Relaxed structures from a DFT study of As on O's site in ZrO2 (P21/c)

They can include metastable forms and reference structures, such as a clean host or a free molecule. Learned potentials proposed many of the starting structures, and made any amorphous part.

A periodic cell (AsO95Zr48, charge +1), relaxed in HSE06:
144
Lattice="-4.2653 -10.3944 -5.2491 4.2653 -10.3944 5.2491 -11.1837 5.1972 5.2491" pbc="T T T"
Zr -3.343 -10.161 -3.744
O -4.948 -9.093 -2.779
O -4.508 -11.768 -2.532
O -4.482 -6.545 -2.5
O -7.769 -9.551 -1.869
O -2.615 -9.499 -1.855
O -2.581 -14.699 -1.832
O -2.582 -4.208 -1.846
Zr -6.027 -10.583 -1.533
Zr -6.086 -5.445 -1.535
Zr -3.78 -13.223 -1.076
Zr -8.963 -8.034 -1.109
Zr -3.803 -8.009 -1.102
O -7.217 -12.086 -0.851
O -2.089 -17.273 -0.767
O -2.101 -12.083 -0.775
O -12.398 -6.901 -0.789
O -7.255 -6.932 -0.805
O -2.11 -6.882 -0.771
O -0.133 -19.462 -0.137
O -5.367 -14.32 -0.127
O -0.222 -14.304 -0.111
O -10.535 -9.134 -0.109
O -5.377 -9.144 -0.147
O -0.221 -9.126 -0.112
O -5.416 -3.987 -0.097
O -10.57 -3.94 -0.12
O -0.238 -3.932 -0.116
O -4.905 -11.646 0.101
O -10.072 -6.482 0.12
O -4.921 -6.488 0.124
O -8.247 -3.544 0.747
O -2.998 -3.53 0.742
O -3.049 -13.876 0.796
O -8.185 -8.717 0.755
O -3.038 -8.703 0.777
O -13.31 -3.487 0.798
Zr -1.354 -17.952 1.102
Zr -6.47 -12.754 1.077
Zr -1.337 -12.765 1.115
Zr -11.643 -7.586 1.106
Zr -6.499 -7.58 1.095
Zr -1.33 -7.598 1.114
Zr -11.621 -2.367 1.118
Zr -6.599 -2.412 1.146
Zr -1.212 -2.542 1.153
Zr -4.257 -15.372 1.524
Zr 0.902 -15.354 1.526
Zr -9.396 -10.17 1.528
Zr -4.239 -10.175 1.522
Zr 0.93 -10.168 1.544
Zr -9.422 -4.998 1.52
Zr -4.24 -5.003 1.537
Zr 0.951 -5.037 1.539
Zr -4.366 0.236 1.517
O -2.565 -0.981 1.656
O -2.523 -16.441 1.824
O -7.699 -11.298 1.83
O -2.547 -11.292 1.846
O -12.86 -6.109 1.838
O -7.713 -6.13 1.848
O -2.535 -6.118 1.852
O -7.744 -0.915 1.871
O -0.701 -14.285 2.503
O -5.834 -14.247 2.49
O -10.968 -9.056 2.511
O -5.815 -9.051 2.489
O -0.637 -9.101 2.518
O -10.971 -3.867 2.515
O -5.803 -3.865 2.501
O -0.633 -3.925 2.527
O -5.876 1.354 2.521
O -5.353 -16.925 2.746
O -5.372 -11.716 2.723
O -5.363 -6.521 2.74
O -0.233 -11.756 2.793
O -10.496 -11.705 2.752
O -0.202 -6.563 2.76
O -10.529 -6.526 2.755
O -10.527 -1.328 2.752
O -5.391 -1.314 2.778
O 1.815 -9.309 3.247
O -8.604 -4.256 3.349
O -8.639 -14.693 3.406
O -3.516 -14.715 3.413
O -8.612 -9.452 3.388
O -3.497 -9.489 3.41
O -3.463 -4.287 3.388
O -8.647 0.897 3.413
Zr -6.929 -15.81 3.727
Zr -12.055 -10.61 3.746
Zr -6.916 -10.587 3.707
Zr -12.086 -5.415 3.734
Zr -6.933 -5.405 3.715
Zr -1.777 -5.441 3.738
Zr -12.095 -0.227 3.721
Zr -6.947 -0.217 3.745
Zr -1.829 -10.641 3.754
Zr -4.73 -13.222 4.129
Zr -4.696 -8.008 4.149
Zr -9.839 -2.837 4.14
Zr -4.675 -2.802 4.12
Zr -9.815 2.374 4.134
Zr 0.323 -13.313 4.181
Zr -9.769 -13.146 4.15
Zr -9.838 -8.005 4.16
Zr 0.488 -8.03 4.169
O -3.075 -12.11 4.442
O -8.115 -12.048 4.486
O -3.006 -6.885 4.469
O -8.179 -6.819 4.528
O -8.16 -1.676 4.482
As 1.589 -11.052 4.986
O -6.268 -9.114 5.12
O -1.154 -9.122 5.134
O -6.228 -3.924 5.096
O -5.809 -6.453 5.348
O -10.976 3.898 5.308
O -0.911 -11.718 5.45
O -10.932 -11.624 5.372
O -5.804 -11.65 5.37
O -10.952 -6.458 5.393
O -0.669 -6.45 5.363
O -10.95 -1.275 5.38
O -5.806 -1.267 5.375
O -9.005 -3.597 5.94
O -9.055 -8.72 6.01
O -3.942 -8.685 6.041
O -3.896 -3.474 5.999
O -9.09 1.685 6.036
O 1.133 -8.534 6.142
Zr -2.223 -7.57 6.343
Zr -7.362 -2.376 6.316
Zr -7.374 -7.57 6.353
Zr -5.058 -4.967 6.709
Zr -5.145 -10.164 6.771
O -8.595 -11.294 7.116
O -3.391 -6.068 7.067
O -8.568 -0.938 7.107
O -8.608 -6.215 7.286
O -6.618 -3.818 7.69
O -6.71 -9.05 7.759
O -6.141 -6.528 7.938
Zr -7.538 -5.266 8.872

A periodic cell (AsO95Zr48, charge -1), relaxed in HSE06:
144
Lattice="-4.2653 -10.3944 -5.2491 4.2653 -10.3944 5.2491 -11.1837 5.1972 5.2491" pbc="T T T"
Zr -3.377 -10.173 -3.724
O -4.951 -9.049 -2.747
O -4.485 -11.722 -2.513
O -4.477 -6.522 -2.515
O -2.628 -14.709 -1.813
O -7.771 -9.517 -1.814
O -2.641 -9.522 -1.818
O -2.61 -4.299 -1.844
Zr -6.054 -10.615 -1.527
Zr -6.048 -5.422 -1.527
Zr -3.827 -13.209 -1.107
Zr -8.962 -8.014 -1.082
Zr -3.828 -8.013 -1.102
O -2.08 -17.314 -0.827
O -7.234 -12.115 -0.799
O -2.123 -12.123 -0.82
O -12.364 -6.94 -0.797
O -7.242 -6.922 -0.802
O -2.128 -6.894 -0.818
O -0.243 -19.509 -0.105
O -5.387 -14.337 -0.121
O -0.209 -14.324 -0.107
O -10.53 -9.14 -0.102
O -5.394 -9.137 -0.129
O -0.335 -9.115 -0.128
O -10.526 -3.953 -0.11
O -5.381 -3.934 -0.124
O -0.235 -3.897 -0.133
O -4.917 -11.665 0.112
O -10.057 -6.465 0.129
O -4.929 -6.455 0.108
O -3.07 -13.882 0.798
O -8.224 -8.664 0.837
O -3.087 -8.65 0.807
O -13.36 -3.48 0.815
O -8.208 -3.472 0.812
O -3.058 -3.467 0.775
Zr -1.34 -17.967 1.091
Zr -6.504 -12.804 1.09
Zr -1.359 -12.786 1.079
Zr -11.624 -7.573 1.107
Zr -6.509 -7.562 1.123
Zr -1.376 -7.517 1.086
Zr -11.628 -2.401 1.108
Zr -6.468 -2.412 1.105
Zr -1.335 -2.369 1.073
Zr -4.256 -15.382 1.531
Zr 0.906 -15.361 1.517
Zr -9.419 -10.203 1.538
Zr -4.254 -10.181 1.506
Zr 0.646 -10.093 1.507
Zr -9.395 -4.977 1.539
Zr -4.276 -4.973 1.526
Zr 0.899 -4.961 1.526
Zr -4.256 0.222 1.531
O -2.531 -16.468 1.819
O -7.677 -11.285 1.798
O -2.523 -11.265 1.806
O -12.829 -6.076 1.818
O -7.656 -6.011 1.795
O -2.544 -6.049 1.815
O -7.642 -0.912 1.84
O -2.531 -0.871 1.803
O -5.819 -14.272 2.511
O -0.668 -14.238 2.506
O -5.819 -9.071 2.48
O -10.954 -9.025 2.525
O -10.992 -3.873 2.515
O -5.822 -3.868 2.511
O -0.679 -3.841 2.494
O -5.826 1.329 2.526
O -0.802 -8.961 2.563
O -5.357 -16.937 2.746
O -5.356 -11.754 2.732
O -0.228 -11.693 2.732
O -5.334 -6.53 2.715
O -0.201 -6.491 2.735
O -10.505 -1.358 2.744
O -10.525 -11.693 2.751
O -10.488 -6.524 2.753
O -5.337 -1.34 2.753
O -8.656 -14.742 3.443
O -3.494 -14.716 3.429
O -3.513 -9.556 3.419
O 1.563 -9.558 3.442
O -3.486 -4.31 3.411
O -8.623 0.844 3.447
O -8.705 -9.65 3.461
O -8.679 -4.323 3.467
Zr -6.95 -15.815 3.713
Zr -6.925 -10.652 3.69
Zr -12.071 -10.587 3.725
Zr -1.809 -10.614 3.747
Zr -12.101 -5.429 3.708
Zr -1.78 -5.411 3.721
Zr -12.086 -0.209 3.709
Zr -6.977 -5.456 3.795
Zr -6.903 -0.237 3.752
Zr 0.463 -13.195 4.141
Zr -9.769 -8.014 4.134
Zr -4.664 -8.007 4.1
O -7.89 -7.259 4.129
Zr -9.826 -13.187 4.164
Zr -4.697 -13.227 4.159
Zr 0.446 -8.001 4.157
Zr -9.864 -2.792 4.176
Zr -4.686 -2.834 4.16
Zr -9.821 2.367 4.158
O -8.073 -12.16 4.433
O 2.186 -12.102 4.382
O -2.924 -6.954 4.414
O -8.108 -1.765 4.432
O -2.977 -12.123 4.453
O -6.169 -9.236 5.085
O -6.2 -3.904 5.12
O -1.115 -9.148 5.158
O -5.635 -6.554 5.325
O -11.025 -6.45 5.349
O -11.021 -1.185 5.333
O -5.778 -11.706 5.378
O -0.649 -11.668 5.37
O -10.945 -11.65 5.371
O -0.646 -6.462 5.374
O -5.826 -1.272 5.386
O -10.947 3.95 5.374
O -9.04 -8.682 6.039
O -3.919 -8.711 6.05
O 1.201 -8.659 6.058
O -3.929 -3.517 6.062
O -9.097 1.745 6.074
O -9.401 -3.111 6.174
Zr -7.189 -7.808 6.259
As -8.205 -5.557 6.344
Zr -2.237 -7.582 6.357
Zr -7.454 -2.398 6.369
Zr -5.061 -10.247 6.778
Zr -5.216 -5.016 6.784
O -8.514 -0.779 7.044
O -8.56 -11.276 7.055
O -3.43 -6.094 7.068
O -6.649 -9.144 7.756
O -6.628 -3.737 7.851
O -6.209 -6.601 8.03
Zr -7.825 -5.358 8.972

A periodic cell (AsO95Zr48, charge +1), relaxed in DD-r2SCAN (20.6% exact exchange):
144
Lattice="-4.2734 -10.3983 -5.2344 4.2734 -10.3983 5.2344 -11.1317 5.1992 5.2344" pbc="T T T"
Zr -3.351 -10.171 -3.731
O -4.954 -9.097 -2.764
O -4.497 -11.774 -2.526
O -4.472 -6.55 -2.495
O -2.597 -14.727 -1.805
O -7.771 -9.575 -1.842
O -2.633 -9.526 -1.825
O -2.594 -4.221 -1.821
Zr -6.017 -10.586 -1.523
Zr -6.075 -5.443 -1.525
Zr -3.776 -13.225 -1.068
Zr -8.944 -8.032 -1.103
Zr -3.799 -8.008 -1.096
O -7.185 -12.115 -0.861
O -2.076 -17.296 -0.771
O -2.082 -12.113 -0.788
O -7.219 -6.961 -0.822
O -12.349 -6.93 -0.805
O -2.094 -6.905 -0.783
O -0.141 -19.47 -0.129
O -5.36 -14.329 -0.117
O -0.232 -14.313 -0.099
O -10.515 -9.142 -0.099
O -5.37 -9.149 -0.136
O -0.23 -9.133 -0.102
O -5.411 -3.989 -0.086
O -10.552 -3.947 -0.111
O -0.245 -3.938 -0.107
O -4.885 -11.649 0.099
O -10.037 -6.485 0.116
O -4.901 -6.487 0.121
O -3.056 -13.859 0.82
O -8.177 -8.698 0.775
O -3.045 -8.683 0.8
O -13.288 -3.467 0.819
O -8.245 -3.518 0.768
O -3 -3.515 0.761
Zr -1.346 -17.965 1.103
Zr -6.447 -12.766 1.078
Zr -1.33 -12.775 1.117
Zr -11.606 -7.596 1.107
Zr -6.475 -7.59 1.094
Zr -1.322 -7.607 1.116
Zr -11.585 -2.374 1.118
Zr -6.578 -2.421 1.147
Zr -1.205 -2.547 1.16
Zr -4.241 -15.386 1.524
Zr 0.901 -15.365 1.527
Zr -9.366 -10.18 1.526
Zr -4.225 -10.185 1.52
Zr 0.93 -10.176 1.543
Zr -9.393 -5.006 1.517
Zr -4.224 -5.011 1.537
Zr 0.95 -5.045 1.538
Zr -4.354 0.23 1.52
O -2.544 -0.973 1.656
O -2.493 -16.426 1.804
O -7.655 -11.281 1.809
O -2.516 -11.271 1.822
O -12.8 -6.09 1.817
O -7.668 -6.11 1.822
O -2.505 -6.099 1.833
O -7.699 -0.891 1.847
O -5.817 -14.253 2.492
O -0.698 -14.287 2.51
O -10.938 -9.059 2.514
O -5.797 -9.054 2.49
O -0.635 -9.104 2.523
O -10.941 -3.868 2.517
O -5.783 -3.866 2.502
O -0.629 -3.926 2.532
O -5.858 1.354 2.523
O -5.323 -16.937 2.735
O -10.451 -11.711 2.743
O -5.341 -11.724 2.713
O -10.483 -6.532 2.745
O -5.333 -6.528 2.73
O -10.481 -1.331 2.741
O -0.215 -11.76 2.786
O -0.184 -6.569 2.751
O -5.362 -1.319 2.769
O 1.822 -9.311 3.238
O -3.515 -14.75 3.43
O -8.622 -14.726 3.421
O -8.591 -9.477 3.398
O -3.496 -9.519 3.426
O -8.583 -4.278 3.354
O -3.459 -4.314 3.404
O -8.63 0.87 3.428
Zr -6.896 -15.813 3.719
Zr -12.007 -10.611 3.741
Zr -6.883 -10.588 3.7
Zr -1.812 -10.641 3.747
Zr -12.038 -5.413 3.728
Zr -6.899 -5.403 3.706
Zr -1.758 -5.44 3.733
Zr -12.046 -0.223 3.714
Zr -6.915 -0.214 3.739
Zr -4.706 -13.224 4.119
Zr -9.729 -13.148 4.141
Zr -4.671 -8.007 4.14
Zr -9.798 -2.836 4.128
Zr -4.648 -2.799 4.113
Zr -9.774 2.378 4.124
Zr 0.332 -13.308 4.179
Zr -9.799 -8.006 4.152
Zr 0.501 -8.03 4.162
O -3.031 -12.146 4.405
O -2.964 -6.915 4.439
O -8.058 -12.078 4.456
O -8.128 -6.84 4.502
O -8.105 -1.7 4.451
As 1.611 -11.059 4.986
O -6.239 -9.121 5.114
O -1.137 -9.131 5.129
O -6.198 -3.929 5.089
O -5.766 -6.455 5.331
O -0.64 -6.453 5.346
O -10.918 3.9 5.294
O -5.761 -11.653 5.352
O -0.89 -11.723 5.435
O -10.874 -11.628 5.356
O -10.895 -6.46 5.377
O -10.892 -1.277 5.363
O -5.764 -1.269 5.359
O -8.966 -3.59 5.931
O -9.021 -8.709 6.01
O -3.927 -8.665 6.049
O -3.88 -3.452 6.006
O -9.06 1.706 6.043
O 1.139 -8.528 6.146
Zr -7.329 -7.58 6.338
Zr -2.193 -7.58 6.329
Zr -7.317 -2.385 6.3
Zr -5.019 -4.975 6.691
Zr -5.108 -10.174 6.755
O -3.337 -6.047 7.028
O -8.531 -11.279 7.083
O -8.505 -0.923 7.074
O -8.551 -6.21 7.26
O -6.67 -9.052 7.746
O -6.572 -3.815 7.673
O -6.09 -6.533 7.914
Zr -7.483 -5.265 8.85

A periodic cell (AsO95Zr48, charge -1), relaxed in DD-r2SCAN (20.6% exact exchange):
144
Lattice="-4.2734 -10.3983 -5.2344 4.2734 -10.3983 5.2344 -11.1317 5.1992 5.2344" pbc="T T T"
Zr -3.382 -10.178 -3.717
O -4.954 -9.046 -2.735
O -4.476 -11.726 -2.514
O -4.466 -6.523 -2.516
O -2.644 -14.738 -1.79
O -7.772 -9.539 -1.791
O -2.659 -9.546 -1.794
O -2.625 -4.316 -1.823
Zr -6.04 -10.609 -1.523
Zr -6.035 -5.416 -1.524
Zr -3.822 -13.207 -1.108
Zr -8.941 -8.008 -1.081
Zr -3.823 -8.007 -1.1
O -2.06 -17.34 -0.847
O -7.198 -12.137 -0.815
O -2.103 -12.15 -0.843
O -12.312 -6.965 -0.817
O -7.208 -6.944 -0.821
O -2.108 -6.916 -0.837
O -0.248 -19.516 -0.101
O -5.378 -14.341 -0.116
O -0.214 -14.327 -0.103
O -10.507 -9.142 -0.096
O -5.385 -9.137 -0.123
O -0.34 -9.117 -0.124
O -10.502 -3.953 -0.105
O -5.372 -3.934 -0.119
O -0.241 -3.898 -0.128
O -4.893 -11.662 0.103
O -10.022 -6.461 0.12
O -4.908 -6.452 0.101
O -3.076 -13.859 0.815
O -3.091 -8.625 0.824
O -13.336 -3.451 0.832
O -8.197 -3.445 0.825
O -3.061 -3.444 0.79
O -8.214 -8.641 0.853
Zr -1.331 -17.975 1.086
Zr -6.477 -12.806 1.088
Zr -1.35 -12.793 1.074
Zr -11.586 -7.577 1.103
Zr -6.487 -7.566 1.121
Zr -1.366 -7.521 1.083
Zr -11.59 -2.402 1.102
Zr -6.446 -2.414 1.102
Zr -1.326 -2.371 1.07
Zr -4.239 -15.39 1.525
Zr 0.909 -15.367 1.509
Zr -9.387 -10.208 1.532
Zr -4.235 -10.185 1.5
Zr 0.644 -10.1 1.503
Zr -9.362 -4.978 1.532
Zr -4.259 -4.976 1.521
Zr 0.904 -4.967 1.518
Zr -4.238 0.22 1.526
O -2.499 -16.446 1.792
O -7.631 -11.26 1.772
O -2.489 -11.238 1.776
O -12.768 -6.049 1.789
O -7.611 -5.988 1.768
O -2.513 -6.024 1.79
O -7.595 -0.883 1.813
O -2.502 -0.846 1.78
O -5.799 -14.271 2.509
O -0.663 -14.239 2.502
O -5.797 -9.069 2.479
O -10.918 -9.022 2.524
O -10.958 -3.866 2.513
O -5.804 -3.865 2.51
O -0.673 -3.838 2.492
O -5.807 1.335 2.524
O -0.796 -8.96 2.562
O -5.324 -16.942 2.73
O -5.322 -11.756 2.716
O -10.479 -11.699 2.735
O -0.214 -11.699 2.72
O -10.441 -6.523 2.737
O -5.301 -6.531 2.701
O -0.184 -6.492 2.719
O -10.457 -1.356 2.728
O -5.305 -1.34 2.739
O -3.488 -14.742 3.438
O -3.507 -9.581 3.43
O 1.558 -9.576 3.449
O -3.48 -4.33 3.42
O -8.633 -14.769 3.456
O -8.682 -9.667 3.469
O -8.652 -4.334 3.463
O -8.603 0.824 3.458
Zr -6.913 -15.813 3.703
Zr -12.02 -10.582 3.713
Zr -6.89 -10.644 3.679
Zr -1.789 -10.61 3.738
Zr -12.053 -5.423 3.695
Zr -1.76 -5.404 3.709
Zr -12.036 -0.2 3.697
Zr -6.87 -0.229 3.742
Zr -6.939 -5.446 3.78
Zr -9.783 -13.184 4.149
Zr -4.668 -13.223 4.143
Zr 0.476 -13.192 4.128
Zr -9.723 -8.005 4.121
Zr -4.633 -8.003 4.086
Zr 0.461 -7.995 4.141
O -7.838 -7.267 4.094
Zr -4.658 -2.824 4.148
Zr -9.777 2.377 4.145
Zr -9.822 -2.786 4.162
O -8.016 -12.185 4.397
O -2.934 -12.148 4.417
O 2.21 -12.122 4.357
O -2.883 -6.975 4.381
O -8.054 -1.786 4.402
O -6.136 -9.236 5.076
O -1.099 -9.149 5.148
O -6.164 -3.9 5.11
O -10.887 -11.648 5.347
O -5.596 -6.545 5.303
O -10.97 -6.449 5.325
O -10.961 -1.181 5.309
O -10.888 3.956 5.349
O -5.735 -11.702 5.354
O -0.622 -11.666 5.35
O -0.618 -6.458 5.351
O -5.782 -1.268 5.364
O -9 -8.663 6.032
O -3.902 -8.687 6.053
O 1.205 -8.637 6.057
O -3.906 -3.49 6.066
O -9.065 1.774 6.077
Zr -7.145 -7.804 6.244
O -9.363 -3.097 6.173
Zr -2.203 -7.586 6.338
As -8.164 -5.559 6.325
Zr -7.409 -2.404 6.35
Zr -5.024 -10.25 6.756
Zr -5.168 -5.015 6.763
O -8.491 -11.254 7.014
O -3.375 -6.068 7.028
O -8.444 -0.755 7
O -6.607 -9.139 7.739
O -6.583 -3.737 7.831
O -6.151 -6.602 7.997
Zr -7.769 -5.355 8.946

A periodic cell (AsO95Zr48, charge +1), relaxed in r2SCAN:
144
Lattice="-4.2817 -10.4501 -5.2588 4.2817 -10.4501 5.2588 -11.1779 5.2251 5.2588" pbc="T T T"
Zr -3.359 -10.216 -3.75
O -4.971 -9.141 -2.778
O -4.502 -11.832 -2.535
O -4.482 -6.583 -2.507
O -2.606 -14.807 -1.806
O -7.795 -9.623 -1.845
O -2.639 -9.577 -1.829
O -2.599 -4.242 -1.828
Zr -6.034 -10.646 -1.529
Zr -6.092 -5.473 -1.532
Zr -3.79 -13.296 -1.075
Zr -8.975 -8.076 -1.11
Zr -3.814 -8.053 -1.105
O -7.212 -12.177 -0.863
O -2.08 -17.392 -0.785
O -2.088 -12.177 -0.798
O -12.39 -6.97 -0.815
O -7.243 -6.998 -0.832
O -2.101 -6.942 -0.793
O -0.143 -19.567 -0.13
O -5.384 -14.402 -0.117
O -0.237 -14.385 -0.102
O -10.555 -9.188 -0.101
O -5.392 -9.195 -0.138
O -0.236 -9.18 -0.104
O -10.593 -3.968 -0.112
O -5.433 -4.007 -0.089
O -0.249 -3.958 -0.11
O -4.899 -11.706 0.1
O -10.069 -6.516 0.117
O -4.915 -6.516 0.121
O -3.07 -13.923 0.829
O -8.208 -8.736 0.785
O -3.058 -8.721 0.808
O -13.337 -3.48 0.829
O -8.278 -3.53 0.779
O -3.009 -3.529 0.764
Zr -1.351 -18.052 1.109
Zr -6.469 -12.825 1.086
Zr -1.334 -12.834 1.124
Zr -11.646 -7.629 1.113
Zr -6.497 -7.621 1.1
Zr -1.327 -7.639 1.122
Zr -11.625 -2.382 1.126
Zr -1.206 -2.552 1.166
Zr -6.6 -2.428 1.154
Zr -4.26 -15.458 1.53
Zr 0.9 -15.436 1.531
Zr -9.402 -10.225 1.531
Zr -4.244 -10.23 1.524
Zr 0.926 -10.225 1.546
Zr 0.949 -5.064 1.543
Zr -9.431 -5.027 1.523
Zr -4.242 -5.029 1.539
Zr -4.368 0.232 1.529
O -2.562 -0.989 1.682
O -2.503 -16.502 1.805
O -7.684 -11.333 1.813
O -2.527 -11.323 1.825
O -12.846 -6.116 1.819
O -7.696 -6.133 1.823
O -2.516 -6.125 1.835
O -7.727 -0.891 1.85
O -0.707 -14.356 2.519
O -5.845 -14.323 2.504
O -10.983 -9.104 2.524
O -5.825 -9.097 2.5
O -0.644 -9.146 2.532
O -10.986 -3.887 2.527
O -5.81 -3.885 2.512
O -0.639 -3.944 2.543
O -5.886 1.361 2.534
O -5.342 -17.022 2.748
O -5.359 -11.783 2.727
O -5.35 -6.561 2.742
O -10.488 -11.772 2.756
O -0.218 -11.818 2.796
O -10.52 -6.566 2.758
O -0.186 -6.601 2.765
O -10.518 -1.339 2.756
O -5.382 -1.327 2.784
O 1.813 -9.384 3.273
O -8.66 -14.805 3.442
O -3.514 -9.57 3.446
O -8.627 -9.53 3.42
O -8.622 -4.308 3.381
O -3.475 -4.337 3.424
O -8.666 0.869 3.45
O -3.532 -14.827 3.452
Zr -6.924 -15.897 3.739
Zr -6.909 -10.645 3.719
Zr -12.083 -5.445 3.747
Zr -6.925 -5.435 3.724
Zr -12.092 -0.228 3.733
Zr -12.053 -10.669 3.759
Zr -1.823 -10.698 3.766
Zr -1.768 -5.471 3.752
Zr -6.941 -0.22 3.759
Zr -4.73 -13.294 4.137
Zr -9.841 -2.855 4.148
Zr -4.672 -2.817 4.131
Zr -9.815 2.384 4.141
Zr 0.329 -13.375 4.196
Zr -9.771 -13.218 4.158
Zr -9.84 -8.052 4.169
Zr -4.695 -8.051 4.157
Zr 0.491 -8.072 4.181
O -3.046 -12.211 4.42
O -8.091 -12.143 4.471
O -2.978 -6.954 4.454
O -8.158 -6.883 4.512
O -8.137 -1.715 4.466
As 1.61 -11.101 5.004
O -6.27 -9.168 5.135
O -6.231 -3.949 5.112
O -1.152 -9.177 5.151
O -10.958 3.921 5.32
O -10.917 -11.685 5.381
O -5.784 -11.71 5.378
O -10.936 -6.492 5.402
O -5.789 -6.486 5.356
O -0.645 -6.485 5.373
O -10.935 -1.281 5.389
O -5.787 -1.273 5.385
O -0.896 -11.779 5.46
O -9.062 -8.749 6.042
O -9.012 -3.595 5.976
O -3.904 -3.466 6.041
O -3.95 -8.704 6.083
O -9.1 1.719 6.077
O 1.134 -8.566 6.179
Zr -7.348 -2.39 6.332
Zr -7.359 -7.614 6.368
Zr -2.207 -7.615 6.361
Zr -5.048 -4.996 6.721
Zr -5.136 -10.221 6.784
O -8.57 -11.332 7.11
O -3.357 -6.073 7.055
O -8.543 -0.921 7.1
O -8.585 -6.235 7.279
O -6.613 -3.835 7.709
O -6.707 -9.099 7.78
O -6.115 -6.573 7.95
Zr -7.514 -5.3 8.894

A periodic cell (AsO95Zr48, charge -1), relaxed in r2SCAN:
144
Lattice="-4.2817 -10.4501 -5.2588 4.2817 -10.4501 5.2588 -11.1779 5.2251 5.2588" pbc="T T T"
Zr -3.391 -10.224 -3.736
O -4.972 -9.091 -2.749
O -4.485 -11.784 -2.525
O -4.475 -6.557 -2.527
O -2.651 -14.812 -1.793
O -7.797 -9.589 -1.795
O -2.664 -9.595 -1.798
O -2.631 -4.341 -1.827
Zr -6.059 -10.667 -1.528
Zr -6.052 -5.447 -1.53
Zr -3.836 -13.276 -1.113
Zr -8.974 -8.051 -1.089
Zr -3.836 -8.051 -1.108
O -2.067 -17.427 -0.854
O -2.109 -12.212 -0.851
O -7.224 -12.201 -0.824
O -12.356 -7.001 -0.824
O -7.232 -6.981 -0.829
O -2.114 -6.954 -0.844
O -0.252 -19.613 -0.103
O -5.401 -14.413 -0.117
O -0.218 -14.399 -0.104
O -10.547 -9.187 -0.097
O -5.408 -9.183 -0.125
O -0.341 -9.163 -0.124
O -10.543 -3.973 -0.107
O -5.394 -3.954 -0.121
O -0.246 -3.919 -0.128
O -4.909 -11.719 0.105
O -10.054 -6.492 0.122
O -4.921 -6.483 0.102
O -3.089 -13.925 0.823
O -3.102 -8.667 0.831
O -13.384 -3.467 0.839
O -8.227 -3.459 0.833
O -3.073 -3.459 0.799
O -8.243 -8.681 0.859
Zr -1.335 -18.06 1.093
Zr -6.502 -12.867 1.095
Zr -1.355 -12.853 1.082
Zr -11.626 -7.61 1.111
Zr -6.509 -7.6 1.126
Zr -1.37 -7.555 1.091
Zr -11.631 -2.41 1.11
Zr -6.467 -2.421 1.108
Zr -1.331 -2.378 1.078
Zr -4.259 -15.462 1.53
Zr 0.91 -15.438 1.514
Zr -9.422 -10.252 1.537
Zr -4.254 -10.232 1.505
Zr 0.646 -10.15 1.51
Zr -9.4 -4.999 1.536
Zr -4.277 -4.997 1.525
Zr 0.901 -4.985 1.524
Zr -4.257 0.226 1.53
O -2.512 -16.526 1.796
O -7.661 -11.313 1.776
O -2.5 -11.292 1.781
O -12.816 -6.076 1.795
O -2.524 -6.052 1.794
O -7.641 -6.016 1.772
O -7.623 -0.884 1.816
O -2.514 -0.848 1.785
O -5.828 -14.342 2.519
O -0.671 -14.309 2.513
O -10.963 -9.066 2.535
O -5.824 -9.113 2.488
O -11.003 -3.885 2.524
O -5.831 -3.884 2.521
O -0.684 -3.856 2.504
O -5.835 1.343 2.534
O -0.804 -9.003 2.573
O -5.344 -17.027 2.744
O -10.517 -11.757 2.748
O -5.342 -11.816 2.73
O -0.214 -11.759 2.733
O -5.32 -6.563 2.713
O -0.184 -6.525 2.733
O -10.493 -1.363 2.742
O -10.478 -6.555 2.751
O -5.324 -1.348 2.752
O -3.497 -4.356 3.441
O -8.673 -14.845 3.474
O -3.505 -14.818 3.458
O -8.714 -9.716 3.487
O -3.523 -9.63 3.45
O 1.562 -9.625 3.467
O -8.686 -4.358 3.482
O -8.636 0.827 3.477
Zr -6.943 -15.896 3.722
Zr -6.918 -10.703 3.698
Zr -12.067 -10.638 3.734
Zr -12.098 -5.453 3.715
Zr -1.769 -5.435 3.729
Zr -12.082 -0.207 3.717
Zr -1.798 -10.667 3.757
Zr -6.967 -5.477 3.797
Zr -6.895 -0.232 3.759
Zr 0.471 -13.263 4.146
Zr -9.764 -8.048 4.138
Zr -4.658 -8.046 4.101
O -7.875 -7.3 4.109
Zr -9.825 -13.253 4.166
Zr -4.692 -13.293 4.16
Zr 0.455 -8.039 4.159
Zr -9.86 -2.804 4.18
Zr -4.681 -2.843 4.164
Zr -9.819 2.383 4.164
O -8.051 -12.249 4.413
O -2.95 -12.212 4.433
O 2.21 -12.184 4.375
O -2.899 -7.012 4.397
O -8.088 -1.792 4.417
O -6.168 -9.283 5.096
O -6.202 -3.919 5.133
O -1.113 -9.195 5.171
O -5.619 -6.576 5.326
O -11.002 -1.188 5.337
O -5.76 -11.76 5.38
O -10.929 -11.706 5.373
O -0.627 -11.724 5.376
O -11.01 -6.482 5.351
O -0.624 -6.49 5.377
O -5.804 -1.272 5.389
O -10.93 3.976 5.375
O -9.037 -8.706 6.063
O -3.926 -8.726 6.085
O 1.202 -8.678 6.089
O -3.932 -3.504 6.098
O -9.104 1.786 6.11
O -9.391 -3.118 6.2
Zr -7.17 -7.842 6.278
Zr -2.22 -7.619 6.369
As -8.203 -5.596 6.355
Zr -7.438 -2.403 6.381
Zr -5.052 -10.298 6.786
Zr -5.203 -5.037 6.792
O -8.531 -11.31 7.044
O -8.486 -0.754 7.031
O -3.399 -6.096 7.056
O -6.644 -9.187 7.778
O -6.626 -3.755 7.863
O -6.18 -6.638 8.035
Zr -7.808 -5.387 8.99
